Relaxed point defects in YSiTe3 (R-3)

Each is one defect in a periodic cell, named by the atoms that it adds and removes. Nearby atoms may have rearranged, and its site needn't be the most stable one. Unless it was free, the lattice is the bulk crystal's, which may come from another functional.

One Y vacancy (Si10Te30Y9, charge -3), relaxed in r2SCAN+rVV10:
49
Lattice="0 -8.3816 -7.2597 10.8881 -6.2862 0 -3.6294 -10.477 7.2597" pbc="T T T"
Si -0.006 -8.411 -6.103
Te 9.706 -16.795 -5.361
Te 6.049 -14.643 -5.352
Te 2.446 -12.607 -5.333
Te 9.707 -12.591 -5.335
Te 6.071 -10.451 -5.341
Te 2.407 -8.404 -5.345
Te 8.441 -14.617 -2.003
Te 1.154 -10.496 -1.994
Te 1.238 -6.304 -1.981
Te 8.497 -18.863 -1.916
Te 4.901 -16.779 -1.897
Te 1.2 -14.681 -1.911
Te 4.805 -12.483 -1.884
Te 8.439 -10.5 -1.922
Te 4.835 -8.342 -1.938
Si 3.648 -18.837 -1.158
Si 7.24 -12.63 -1.164
Si 0.041 -12.531 -1.169
Si 3.559 -6.283 -1.161
Y 7.287 -20.924 0.008
Y 0.006 -16.776 -0.022
Y 7.442 -16.648 -0.005
Y 3.661 -14.635 -0.02
Y 3.432 -10.367 -0.01
Y 7.236 -8.417 0.017
Y -0.007 -4.386 0.001
Y 7.272 -4.2 -0.002
Y 3.613 -2.136 -0.001
Si 3.657 -18.848 1.143
Si -0.042 -12.531 1.143
Si 7.31 -12.523 1.145
Si 3.614 -6.351 1.15
Te 6.062 -18.799 1.895
Te 2.431 -16.779 1.921
Te -1.174 -14.694 1.898
Te 6.068 -14.622 1.911
Te 2.381 -12.59 1.909
Te 5.955 -10.495 1.879
Te -1.197 -10.538 2.018
Te 2.402 -8.331 1.978
Te -1.252 -6.309 1.961
Te 4.862 -16.777 5.339
Te 4.851 -12.546 5.328
Te 1.242 -10.499 5.331
Te -2.439 -8.418 5.329
Te 1.234 -14.687 5.352
Te -2.455 -12.616 5.354
Si 7.269 -16.8 6.113

One Y vacancy (Si10Te30Y9, charge -2, atomic moments summing to 0.6 μB), relaxed in r2SCAN+rVV10:
49
Lattice="0 -8.3816 -7.2597 10.8881 -6.2862 0 -3.6294 -10.477 7.2597" pbc="T T T"
Si -0.001 -8.405 -6.109
Te 9.703 -16.785 -5.359
Te 6.061 -14.648 -5.342
Te 2.442 -12.614 -5.329
Te 9.706 -12.589 -5.345
Te 6.077 -10.455 -5.339
Te 2.406 -8.401 -5.338
Te 8.426 -14.614 -2.031
Te 1.183 -10.501 -1.987
Te 8.5 -18.861 -1.939
Te 4.877 -16.777 -1.912
Te 1.194 -14.672 -1.915
Te 4.804 -12.486 -1.883
Te 8.45 -10.5 -1.931
Te 4.835 -8.36 -1.94
Te 1.22 -6.353 -1.942
Si 3.64 -18.842 -1.161
Si 7.245 -12.619 -1.18
Si 0.029 -12.536 -1.166
Si 3.577 -6.313 -1.135
Y 7.276 -20.928 -0.005
Y 0.005 -16.769 -0.005
Y 7.404 -16.655 -0.038
Y 3.653 -14.64 -0.015
Y 3.466 -10.377 0.014
Y 7.242 -8.411 0.009
Y -0.007 -4.352 0.004
Y 3.619 -2.13 0.008
Si 3.657 -18.846 1.141
Si -0.029 -12.521 1.147
Si 7.292 -12.544 1.141
Si 3.625 -6.357 1.176
Te 6.064 -18.804 1.89
Te 2.435 -16.777 1.928
Te -1.193 -14.66 1.919
Te 6.068 -14.637 1.916
Te 2.382 -12.585 1.922
Te 5.981 -10.5 1.895
Te -1.185 -10.477 1.972
Te 2.43 -8.349 2.007
Te -1.255 -6.305 1.961
Te 4.858 -16.777 5.329
Te 1.201 -14.705 5.348
Te -2.437 -12.597 5.33
Te 4.842 -12.547 5.315
Te 1.232 -10.495 5.339
Te -2.433 -8.419 5.334
Si 7.263 -16.797 6.107
Y 3.64 -14.676 7.25

One Si vacancy (Si9Te30Y10, charge +2), relaxed in r2SCAN+rVV10:
49
Lattice="0 -8.3816 -7.2597 10.8881 -6.2862 0 -3.6294 -10.477 7.2597" pbc="T T T"
Te -0.16 -8.63 -5.787
Te 6.012 -14.688 -5.348
Te 2.415 -12.63 -5.336
Te 6.065 -10.493 -5.285
Te 9.557 -12.434 -5.221
Te 2.578 -8.408 -5.237
Te 8.473 -18.85 -1.974
Te 1.207 -14.669 -1.965
Te 1.16 -10.531 -1.953
Te 4.763 -8.452 -1.992
Te 1.201 -6.437 -1.979
Te 4.809 -16.811 -1.928
Te 8.458 -14.673 -1.939
Te 4.848 -12.598 -1.927
Te 8.465 -10.484 -1.846
Si 3.61 -18.896 -1.156
Si 3.603 -6.351 -1.163
Si -0.028 -12.619 -1.149
Si 7.241 -12.609 -1.126
Y 7.04 -8.42 -0.077
Y 0.085 -4.425 -0.099
Y 7.255 -20.91 -0.032
Y 0.043 -16.751 -0.027
Y 7.229 -16.779 0.008
Y 3.629 -14.698 0.012
Y 3.563 -10.57 0.027
Y 3.662 -2.147 -0.004
Y -0.049 -8.498 0.062
Si 3.596 -6.356 1.145
Si 3.627 -18.884 1.153
Si -0.024 -12.616 1.16
Si 7.25 -12.589 1.177
Te -1.234 -14.701 1.933
Te 6.022 -18.896 1.96
Te 2.412 -16.824 1.972
Te 6.049 -14.671 1.966
Te 2.372 -12.639 1.965
Te -1.25 -10.568 1.993
Te 6.061 -10.487 1.95
Te 2.413 -8.418 1.957
Te -1.225 -6.275 1.953
Te 1.148 -14.744 5.292
Te 4.815 -12.584 5.299
Te 1.208 -10.52 5.323
Te 4.837 -16.815 5.398
Te -2.462 -12.588 5.418
Te -2.462 -8.468 5.388
Si 7.226 -16.799 6.158
Y 3.572 -14.663 7.219

One Si vacancy (Si9Te30Y10, charge -2), relaxed in r2SCAN+rVV10:
49
Lattice="0 -8.3816 -7.2597 10.8881 -6.2862 0 -3.6294 -10.477 7.2597" pbc="T T T"
Te 9.76 -16.601 -5.593
Te 9.793 -12.765 -5.622
Te 2.209 -8.39 -5.606
Te 6.032 -14.681 -5.338
Te 2.437 -12.594 -5.317
Te 6.059 -10.457 -5.344
Te 8.491 -18.835 -1.97
Te 8.457 -14.66 -1.975
Te 1.208 -14.649 -1.954
Te 1.197 -10.494 -1.966
Te 8.472 -10.523 -1.991
Te 4.818 -8.363 -1.979
Te 1.223 -6.289 -1.96
Te 4.834 -16.78 -1.943
Te 4.86 -12.583 -1.941
Si 3.62 -18.874 -1.181
Si -0.005 -12.576 -1.175
Si 7.272 -12.575 -1.176
Si 3.625 -6.282 -1.175
Y 7.263 -20.987 -0.03
Y -0.035 -16.783 -0.002
Y 7.265 -16.774 -0.013
Y 3.623 -14.68 -0.01
Y 3.64 -10.463 -0.041
Y -0.001 -8.371 -0.033
Y 7.301 -8.362 -0.043
Y 0.002 -4.15 -0.014
Si 3.638 -18.863 1.127
Si -0.01 -12.571 1.133
Si 7.268 -12.572 1.131
Si 3.644 -6.266 1.134
Te 6.039 -18.854 1.914
Te 2.448 -16.779 1.926
Te 6.064 -14.655 1.918
Te -1.208 -14.627 1.946
Te 2.405 -12.562 1.889
Te -1.197 -10.486 1.929
Te 6.052 -10.498 1.903
Te 2.433 -8.363 1.895
Te -1.228 -6.312 1.927
Te 1.202 -14.689 5.295
Te 4.826 -12.549 5.275
Te 1.233 -10.462 5.287
Te -2.505 -8.551 5.549
Te 5.059 -16.751 5.557
Te -2.528 -12.379 5.557
Si 7.262 -16.755 7.23
Y 3.648 -14.68 7.234
Y -0.021 -12.561 7.233

One Si vacancy (Si9Te30Y10, charge -4), relaxed in r2SCAN+rVV10:
49
Lattice="0 -8.3816 -7.2597 10.8881 -6.2862 0 -3.6294 -10.477 7.2597" pbc="T T T"
Y 7.323 -12.612 -7.239
Te 2.338 -8.361 -5.552
Te 9.717 -16.68 -5.538
Te 9.733 -12.653 -5.506
Te 6.017 -14.692 -5.296
Te 2.428 -12.591 -5.309
Te 6.032 -10.46 -5.343
Te 8.452 -10.523 -1.981
Te 4.806 -8.371 -1.954
Te 8.482 -18.818 -1.927
Te 4.83 -16.786 -1.908
Te 8.45 -14.662 -1.94
Te 1.234 -14.625 -1.938
Te 4.855 -12.594 -1.902
Te 1.203 -10.483 -1.938
Te 1.231 -6.307 -1.942
Si -0.006 -12.567 -1.163
Si 3.637 -6.269 -1.174
Si 3.616 -18.887 -1.144
Si 7.271 -12.567 -1.148
Y 7.265 -21.033 0.019
Y -0.055 -16.783 0.001
Y 7.257 -16.793 0.02
Y 3.605 -14.687 0.023
Y 3.653 -10.455 -0.023
Y 7.316 -8.357 -0.012
Y 0.003 -8.35 -0.022
Y -0.006 -4.108 -0.023
Si 0.003 -0.004 0.001
Si -0.011 -12.574 1.146
Si 3.645 -6.254 1.138
Si 3.622 -18.873 1.168
Si 7.267 -12.574 1.161
Te 6.028 -18.835 1.939
Te 2.45 -16.773 1.948
Te 6.058 -14.657 1.936
Te 2.404 -12.546 1.902
Te -1.191 -10.479 1.939
Te 6.03 -10.512 1.931
Te 2.43 -8.354 1.906
Te -1.22 -6.322 1.925
Te -1.192 -14.621 1.975
Te 1.228 -14.683 5.335
Te 4.833 -12.549 5.302
Te 1.244 -10.45 5.289
Te 4.917 -16.781 5.542
Te -2.474 -12.492 5.502
Te -2.457 -8.458 5.532
Y -0.061 -12.531 7.229

One Si vacancy (Si9Te30Y10, charge +1, atomic moments summing to 0.5 μB), relaxed in r2SCAN+rVV10:
49
Lattice="0 -8.3816 -7.2597 10.8881 -6.2862 0 -3.6294 -10.477 7.2597" pbc="T T T"
Te -0.247 -8.759 -5.689
Te 6.014 -14.675 -5.345
Te 2.42 -12.625 -5.336
Te 9.483 -12.428 -5.289
Te 6.047 -10.498 -5.307
Te 2.616 -8.477 -5.302
Te 8.47 -18.862 -1.956
Te 1.166 -10.533 -1.952
Te 4.795 -8.434 -1.967
Te 1.201 -6.407 -1.984
Te 4.813 -16.814 -1.925
Te 1.196 -14.686 -1.941
Te 8.455 -14.671 -1.939
Te 4.85 -12.604 -1.925
Te 8.461 -10.483 -1.857
Si 3.606 -18.901 -1.156
Si 3.608 -6.337 -1.172
Si -0.027 -12.622 -1.147
Si 7.244 -12.603 -1.131
Y 7.11 -8.386 -0.061
Y 0.083 -4.366 -0.098
Y 7.235 -20.953 -0.007
Y 0.014 -16.794 0.014
Y 7.23 -16.79 0.011
Y 3.62 -14.709 0.013
Y 3.584 -10.555 0.016
Y -0.039 -8.473 0.044
Si 3.603 -6.344 1.137
Si 3.617 -18.894 1.154
Si -0.024 -12.612 1.162
Si 7.257 -12.585 1.172
Te -1.232 -14.69 1.945
Te 6.077 -10.477 1.939
Te 2.418 -8.412 1.943
Te -1.219 -6.263 1.945
Te 6.017 -18.885 1.95
Te 2.435 -16.813 1.967
Te 6.055 -14.664 1.96
Te 2.379 -12.624 1.95
Te -1.243 -10.548 1.98
Te 1.153 -14.742 5.27
Te 4.818 -12.573 5.275
Te 1.214 -10.501 5.305
Te 4.851 -16.802 5.38
Te -2.467 -12.574 5.395
Te -2.474 -8.494 5.446
Si 7.205 -16.832 6.27
Y 3.579 -14.654 7.208
Y 0.03 -12.615 7.236

One Si vacancy (Si9Te30Y10, charge -1, atomic moments summing to 0.6 μB), loosely relaxed in r2SCAN+rVV10:
49
Lattice="0 -8.3816 -7.2597 10.8881 -6.2862 0 -3.6294 -10.477 7.2597" pbc="T T T"
Y 3.619 -10.46 -7.179
Te 9.9 -16.627 -5.763
Te 9.768 -12.699 -5.583
Te 2.197 -8.3 -5.589
Te 6.058 -14.702 -5.358
Te 2.442 -12.648 -5.304
Te 6.083 -10.446 -5.301
Te 8.497 -18.817 -1.992
Te 4.818 -16.79 -1.951
Te 1.205 -14.654 -1.977
Te 8.469 -14.681 -1.985
Te 4.862 -12.595 -1.968
Te 8.493 -10.56 -1.996
Te 1.205 -10.506 -1.996
Te 4.826 -8.364 -2.012
Te 1.236 -6.345 -1.979
Si 3.611 -18.88 -1.17
Si 0 -12.581 -1.189
Si 7.268 -12.602 -1.193
Si 3.634 -6.296 -1.174
Y 3.652 -10.481 -0.058
Y 7.294 -8.37 -0.113
Si 7.275 -24.846 -0.037
Y 7.259 -20.936 -0.035
Y 0.003 -16.756 0.006
Y 7.247 -16.767 -0.019
Y 3.618 -14.677 -0.028
Y 0.001 -8.441 -0.031
Y 0.003 -4.359 0.002
Si 3.641 -18.848 1.141
Si -0.002 -12.573 1.121
Si 7.247 -12.592 1.115
Si 3.659 -6.31 1.135
Te 6.042 -18.839 1.933
Te 2.456 -16.763 1.941
Te 6.037 -14.66 1.916
Te -1.208 -14.619 1.945
Te 2.409 -12.563 1.883
Te -1.212 -10.508 1.941
Te 6.086 -10.483 1.882
Te 2.439 -8.397 1.89
Te -1.258 -6.374 1.956
Te 1.138 -14.652 5.316
Te 4.817 -12.546 5.274
Te 1.208 -10.491 5.323
Te -2.487 -8.49 5.509
Te 5.067 -16.678 5.562
Te -2.66 -12.392 5.787
Y 3.61 -14.654 7.221

One Si vacancy (Si9Te30Y10, charge -3, atomic moments summing to 0.6 μB), relaxed in r2SCAN+rVV10:
49
Lattice="0 -8.3816 -7.2597 10.8881 -6.2862 0 -3.6294 -10.477 7.2597" pbc="T T T"
Te 9.745 -16.642 -5.571
Te 9.767 -12.714 -5.576
Te 2.267 -8.378 -5.591
Te 6.046 -10.459 -5.356
Te 6.028 -14.686 -5.33
Te 2.435 -12.591 -5.324
Te 8.487 -18.829 -1.962
Te 8.457 -14.663 -1.969
Te 1.221 -14.637 -1.955
Te 1.199 -10.489 -1.965
Te 8.466 -10.523 -1.999
Te 4.816 -8.368 -1.976
Te 1.227 -6.295 -1.957
Te 4.832 -16.786 -1.934
Te 4.863 -12.589 -1.931
Si 3.616 -18.884 -1.174
Si -0.006 -12.571 -1.181
Si 7.277 -12.572 -1.173
Si 3.633 -6.277 -1.186
Y 7.263 -21.019 -0.021
Y -0.053 -16.788 -0.011
Y 7.262 -16.786 -0.006
Y 3.616 -14.684 -0.004
Y 3.647 -10.46 -0.045
Y 0.001 -8.36 -0.038
Y 7.32 -8.355 -0.038
Y -0.003 -4.123 -0.024
Si 3.63 -18.869 1.137
Si -0.012 -12.573 1.128
Si 7.267 -12.577 1.135
Si 3.647 -6.258 1.125
Te 6.034 -18.85 1.914
Te 2.448 -16.776 1.926
Te 6.062 -14.658 1.921
Te 2.404 -12.557 1.883
Te -1.193 -10.483 1.925
Te 6.042 -10.507 1.902
Te 2.434 -8.357 1.886
Te -1.225 -6.318 1.916
Te -1.202 -14.623 1.951
Te 1.215 -14.686 5.305
Te 4.826 -12.553 5.276
Te 1.237 -10.455 5.277
Te 4.997 -16.762 5.536
Te -2.504 -12.435 5.526
Te -2.481 -8.505 5.525
Si 7.26 -16.757 7.232
Y 3.675 -14.695 7.247
Y -0.043 -12.543 7.22

One Te vacancy (Si10Te29Y10, charge +2), relaxed in r2SCAN+rVV10:
49
Lattice="0 -8.3816 -7.2597 10.8881 -6.2862 0 -3.6294 -10.477 7.2597" pbc="T T T"
Y 7.274 -12.513 -7.126
Si 9.989 -14.692 -6.526
Te 2.436 -12.541 -5.356
Te 9.666 -16.798 -5.273
Te 6.036 -14.662 -5.277
Te 9.709 -12.572 -5.267
Te 5.918 -10.385 -5.32
Te 8.504 -18.866 -1.953
Te 1.338 -14.527 -2.04
Te 4.826 -16.782 -1.937
Te 8.471 -14.635 -1.922
Te 4.869 -12.543 -1.927
Te 8.45 -10.486 -1.918
Te 1.207 -10.433 -1.943
Te 4.863 -8.408 -1.931
Te 1.271 -6.308 -1.943
Si 3.615 -18.859 -1.161
Si 0.025 -12.523 -1.173
Si 7.257 -12.575 -1.114
Si 3.665 -6.341 -1.137
Y 0.157 -16.518 -0.189
Y 7.246 -20.907 -0.013
Y 7.273 -16.767 -0.014
Y 3.725 -14.63 0.022
Y 3.609 -10.48 0.024
Y 0 -8.376 0.033
Y -0.004 -4.241 -0.02
Y 7.195 -8.482 0.117
Si 3.593 -18.842 1.138
Si 0.028 -12.578 1.136
Si 7.26 -12.578 1.196
Si 3.648 -6.275 1.168
Te 5.992 -18.86 1.946
Te 2.38 -16.763 1.91
Te -1.2 -14.681 1.895
Te -1.196 -10.525 1.942
Te 6.1 -14.694 1.978
Te 2.407 -12.583 1.955
Te 5.991 -10.556 2.026
Te 2.434 -8.342 1.964
Te -1.213 -6.27 1.963
Te -2.36 -12.64 5.242
Te 1.34 -14.803 5.268
Te 4.8 -12.58 5.334
Te -2.358 -8.342 5.29
Te 1.176 -10.468 5.356
Te 5.004 -16.78 5.591
Si -3.289 -10.5 6.073
Y 0.117 -12.783 7.073

One interstitial Y atom (Si10Te30Y11, charge +3), relaxed in r2SCAN+rVV10:
51
Lattice="0 -8.3816 -7.2597 10.8881 -6.2862 0 -3.6294 -10.477 7.2597" pbc="T T T"
Si -0.089 -8.414 -6.153
Te 2.425 -12.588 -5.484
Te 6.077 -10.471 -5.485
Te 2.402 -8.364 -5.501
Te 9.74 -16.798 -5.273
Te 6.072 -14.643 -5.297
Te 9.69 -12.603 -5.323
Y 3.632 -10.475 -3.637
Te 1.289 -14.626 -2.003
Te 8.41 -10.443 -1.997
Te 1.192 -6.312 -1.977
Te 8.501 -18.846 -1.949
Te 4.855 -16.761 -1.926
Te 8.463 -14.634 -1.948
Te 4.86 -12.588 -1.775
Te 1.19 -10.484 -1.789
Te 4.84 -8.363 -1.789
Si 3.633 -18.847 -1.19
Si 3.552 -6.234 -1.162
Si -0.016 -12.671 -1.13
Si 7.35 -12.54 -1.116
Y 0.018 -16.687 -0.11
Y -0.059 -4.173 -0.105
Y 7.255 -20.951 -0.024
Y 7.272 -16.765 0.015
Y 3.619 -14.745 0.095
Y 7.325 -8.4 0.094
Y -0.049 -8.316 0.07
Y 3.614 -10.493 0.286
Si 3.655 -18.76 1.12
Si 3.712 -6.336 1.148
Si 0.007 -12.588 1.18
Si 7.27 -12.552 1.196
Te 6.026 -18.872 1.941
Te -1.215 -14.675 1.918
Te -1.18 -10.501 1.946
Te 2.346 -16.805 1.989
Te 6.083 -14.642 1.956
Te 2.389 -12.651 2.021
Te 6.1 -10.477 2.039
Te 2.394 -8.293 2.012
Te -1.21 -6.222 1.956
Te 1.243 -14.758 5.229
Te -2.468 -12.573 5.21
Te 1.252 -10.402 5.226
Te 4.845 -16.828 5.288
Te 4.821 -12.553 5.302
Te -2.452 -8.407 5.294
Si 7.251 -16.784 6.054
Y 0.023 -12.559 6.959
Y 3.686 -14.736 7.176

One interstitial Y atom (Si10Te30Y11, charge +2, atomic moments summing to 0.5 μB), relaxed in r2SCAN+rVV10:
51
Lattice="0 -8.3816 -7.2597 10.8881 -6.2862 0 -3.6294 -10.477 7.2597" pbc="T T T"
Si -0.088 -8.41 -6.145
Te 2.424 -12.582 -5.471
Te 6.078 -10.476 -5.481
Te 2.406 -8.355 -5.492
Te 9.726 -16.788 -5.277
Te 6.085 -14.653 -5.312
Te 9.691 -12.595 -5.324
Y 3.632 -10.476 -3.637
Te 1.278 -14.634 -1.999
Te 8.428 -10.453 -1.995
Te 1.177 -6.302 -1.961
Te 8.497 -18.845 -1.942
Te 4.858 -16.763 -1.922
Te 8.461 -14.643 -1.945
Te 4.857 -12.598 -1.784
Te 1.19 -10.479 -1.791
Te 4.845 -8.371 -1.803
Si 3.633 -18.851 -1.193
Si 3.552 -6.238 -1.167
Si -0.016 -12.665 -1.13
Si 7.349 -12.543 -1.125
Y 0.018 -16.695 -0.097
Y -0.055 -4.172 -0.086
Y 7.251 -20.956 -0.027
Y 7.276 -16.762 0.017
Y 3.62 -14.736 0.083
Y 7.321 -8.401 0.074
Y -0.041 -8.309 0.067
Y 3.621 -10.483 0.262
Si 3.653 -18.766 1.119
Si 3.712 -6.335 1.15
Si 0.006 -12.584 1.182
Si 7.272 -12.551 1.189
Te 6.03 -18.872 1.93
Te -1.218 -14.672 1.913
Te -1.182 -10.493 1.944
Te 2.358 -16.796 1.984
Te 6.078 -14.641 1.952
Te 2.393 -12.645 2.004
Te 6.104 -10.472 2.033
Te 2.392 -8.306 1.998
Te -1.216 -6.227 1.966
Te 1.246 -14.745 5.247
Te -2.47 -12.576 5.217
Te 1.247 -10.406 5.246
Te 4.847 -16.823 5.278
Te 4.821 -12.561 5.305
Te -2.445 -8.412 5.3
Si 7.246 -16.786 6.06
Y 0.016 -12.568 6.984
Y 3.678 -14.742 7.181

One interstitial Si atom (Si11Te30Y10, charge +4), loosely relaxed in r2SCAN+rVV10:
51
Lattice="0 -8.3816 -7.2597 10.8881 -6.2862 0 -3.6294 -10.477 7.2597" pbc="T T T"
Si -0.092 -8.604 -6.125
Te 6.089 -14.665 -5.413
Te 2.432 -12.577 -5.405
Te 6.057 -10.539 -5.392
Te 9.611 -16.87 -5.222
Te 2.317 -8.47 -5.158
Te 9.752 -12.726 -5.113
Si 1.337 -6.183 -4.444
Te 8.41 -18.939 -1.968
Te 4.849 -16.805 -1.983
Te 1.254 -14.805 -2.012
Te 4.855 -12.615 -1.958
Te 8.474 -10.571 -1.989
Te 4.882 -8.478 -2.046
Te 8.461 -14.722 -1.93
Te 1.326 -6.311 -1.862
Te 1.14 -10.687 -1.69
Si 3.662 -18.889 -1.186
Si -0.152 -12.95 -1.159
Si 7.25 -12.632 -1.157
Si 3.847 -6.359 -1.22
Y 7.215 -20.982 -0.056
Y 0.082 -16.867 -0.071
Y 7.262 -8.442 -0.051
Y 7.211 -16.812 0.012
Y 3.686 -14.722 -0.004
Y 3.741 -10.522 0.036
Y -0.073 -4.149 0.002
Y -0.1 -8.45 0.08
Si 0.488 -11.854 0.753
Si 3.643 -18.923 1.121
Si 3.677 -6.256 1.09
Si 7.278 -12.599 1.151
Te 2.461 -8.322 1.847
Te 6.036 -18.957 1.946
Te 2.425 -16.858 1.929
Te -1.161 -14.685 1.854
Te -1.194 -6.285 1.92
Te 6.086 -14.69 1.967
Te 2.526 -12.576 1.97
Te -1.205 -10.512 1.993
Te 6.124 -10.503 1.965
Te 1.258 -14.726 5.129
Te 4.885 -16.804 5.307
Te -2.412 -12.579 5.313
Te 4.86 -12.593 5.253
Te 1.256 -10.534 5.261
Te -2.408 -8.452 5.349
Si 7.266 -16.797 6.083
Y 3.58 -14.678 7.101
Y 0.1 -12.699 7.096

One interstitial Si atom (Si11Te30Y10, charge -2), loosely relaxed in r2SCAN+rVV10:
51
Lattice="0 -8.3816 -7.2597 10.8881 -6.2862 0 -3.6294 -10.477 7.2597" pbc="T T T"
Y 3.607 -10.479 -7.168
Y 7.368 -12.636 -7.127
Si 9.602 -14.435 -5.981
Te 5.929 -14.707 -5.278
Te 2.442 -12.669 -5.347
Te 6.044 -10.385 -5.304
Te 9.597 -11.96 -5.219
Te 2.446 -8.456 -5.223
Te 9.827 -17.339 -5.123
Si 0.02 -8.817 -4.15
Te 8.262 -14.626 -2.19
Te 1.426 -6.117 -2.148
Te 8.546 -18.864 -1.986
Te 4.799 -16.845 -2.022
Te 1.133 -14.893 -1.989
Te 4.862 -12.503 -2.031
Te 1.529 -10.867 -2.03
Te 8.492 -10.376 -1.901
Te 5.055 -8.308 -1.879
Si 7.251 -12.487 -1.285
Si 3.594 -18.896 -1.152
Si 0.071 -12.756 -1.233
Si 3.786 -6.229 -1.224
Y 0.079 -8.494 -0.785
Y 7.283 -16.737 -0.142
Y 3.622 -14.663 -0.128
Y 0.066 -4.293 -0.061
Y 7.254 -20.85 -0.045
Y 3.802 -10.428 -0.026
Y -0.105 -16.832 0.172
Y 7.556 -8.146 0.185
Si 7.323 -12.598 1.007
Si 0.089 -12.571 1.053
Si 3.601 -6.334 1.062
Si 3.64 -18.813 1.153
Te -1.053 -10.394 1.591
Te 2.25 -8.389 1.617
Te -1.132 -6.618 1.565
Te 6.076 -14.644 1.784
Te 2.485 -12.573 1.848
Te 6.063 -18.675 1.873
Te 2.474 -16.699 1.901
Te 6.183 -10.531 1.897
Te -1.202 -14.527 1.952
Te 4.81 -16.672 5.177
Te 4.808 -12.568 5.303
Te 1.305 -14.571 5.381
Te 1.166 -10.479 5.394
Te -2.533 -12.402 5.528
Te -2.473 -8.427 5.472
Si 7.041 -16.66 6.421

One interstitial Si atom (Si11Te30Y10, charge +3, atomic moments summing to 0.6 μB), relaxed in r2SCAN+rVV10:
51
Lattice="0 -8.3816 -7.2597 10.8881 -6.2862 0 -3.6294 -10.477 7.2597" pbc="T T T"
Si -0.06 -8.43 -6.108
Te 2.497 -12.528 -5.391
Te 5.977 -10.437 -5.385
Te 2.424 -8.463 -5.394
Te 9.679 -16.781 -5.26
Te 6.075 -14.704 -5.294
Te 9.729 -12.597 -5.3
Si 3.633 -10.478 -3.637
Te 8.511 -18.828 -1.957
Te 1.247 -14.676 -2.004
Te 8.424 -14.644 -1.969
Te 8.475 -10.461 -2.015
Te 1.193 -6.254 -1.973
Te 4.848 -16.793 -1.916
Te 4.839 -12.49 -1.881
Te 1.288 -10.513 -1.888
Te 4.769 -8.427 -1.884
Si 3.609 -18.864 -1.151
Si 0.013 -12.656 -1.175
Si 7.324 -12.524 -1.164
Si 3.561 -6.258 -1.167
Y 7.264 -20.955 -0.034
Y 7.261 -16.763 0.023
Y 0.019 -16.724 -0.037
Y 3.615 -14.708 0.023
Y 7.309 -8.413 0.015
Y -0.037 -8.325 -0.015
Y -0.044 -4.161 -0.027
Y 7.301 -4.249 0.006
Y 3.62 -10.48 0.257
Si 0.03 -12.57 1.139
Si 3.626 -18.773 1.163
Si 7.26 -12.538 1.154
Si 3.707 -6.315 1.154
Te 6.016 -18.889 1.947
Te -1.208 -14.641 1.906
Te 6.058 -14.619 1.924
Te -1.159 -10.483 1.912
Te -1.222 -6.276 1.928
Te 2.39 -16.754 1.991
Te 2.402 -12.646 1.999
Te 6.116 -10.461 2.016
Te 2.368 -8.28 1.983
Te -2.481 -12.584 5.235
Te 1.236 -10.404 5.25
Te 4.854 -16.775 5.32
Te 1.271 -14.773 5.261
Te 4.793 -12.573 5.338
Te -2.422 -8.43 5.319
Si 7.26 -16.794 6.093
Y 0.016 -12.572 6.988

One interstitial Si atom (Si11Te30Y10, charge -1, atomic moments summing to 0.5 μB), loosely relaxed in r2SCAN+rVV10:
51
Lattice="0 -8.3816 -7.2597 10.8881 -6.2862 0 -3.6294 -10.477 7.2597" pbc="T T T"
Si 9.604 -14.656 -6.422
Te 6.094 -10.503 -5.397
Te 2.507 -8.398 -5.439
Te 6.015 -14.667 -5.297
Te 2.437 -12.585 -5.344
Te 9.676 -17.057 -5.246
Te 9.68 -12.274 -5.238
Si 0.133 -8.379 -4.331
Te 8.519 -18.844 -1.954
Te 4.855 -16.808 -1.965
Te 1.213 -14.672 -1.988
Te 8.465 -14.628 -1.953
Te 4.881 -12.551 -1.975
Te 8.486 -10.445 -1.958
Te 1.273 -10.528 -1.915
Te 4.919 -8.358 -1.948
Te 1.305 -6.31 -1.941
Si 3.646 -18.9 -1.192
Si 0.031 -12.602 -1.175
Si 7.279 -12.521 -1.189
Si 3.718 -6.291 -1.157
Y 7.29 -20.945 -0.06
Y 3.651 -14.669 -0.058
Y 0.027 -4.208 -0.053
Y -0.021 -16.795 -0.022
Y 7.278 -16.765 -0.03
Y 3.73 -10.443 -0.024
Y 0.034 -8.393 -0.017
Y 7.405 -8.186 -0.016
Y 7.391 -4.355 -0.028
Si 3.642 -18.885 1.111
Si 0.041 -12.581 1.13
Si 7.285 -12.529 1.116
Si 3.644 -6.279 1.151
Te 2.455 -16.776 1.844
Te 6.06 -18.84 1.862
Te -1.174 -14.647 1.915
Te 6.085 -14.621 1.865
Te 2.45 -12.57 1.881
Te -1.177 -10.504 1.909
Te 6.103 -10.451 1.903
Te 2.445 -8.375 1.905
Te -1.199 -6.329 1.899
Te 4.794 -16.749 4.934
Te 1.26 -14.683 5.319
Te 4.855 -12.595 5.286
Te -2.454 -12.526 5.341
Te 1.242 -10.484 5.284
Te -2.455 -8.437 5.332
Si 7.088 -16.768 6.047
Y 0.028 -12.586 7.235
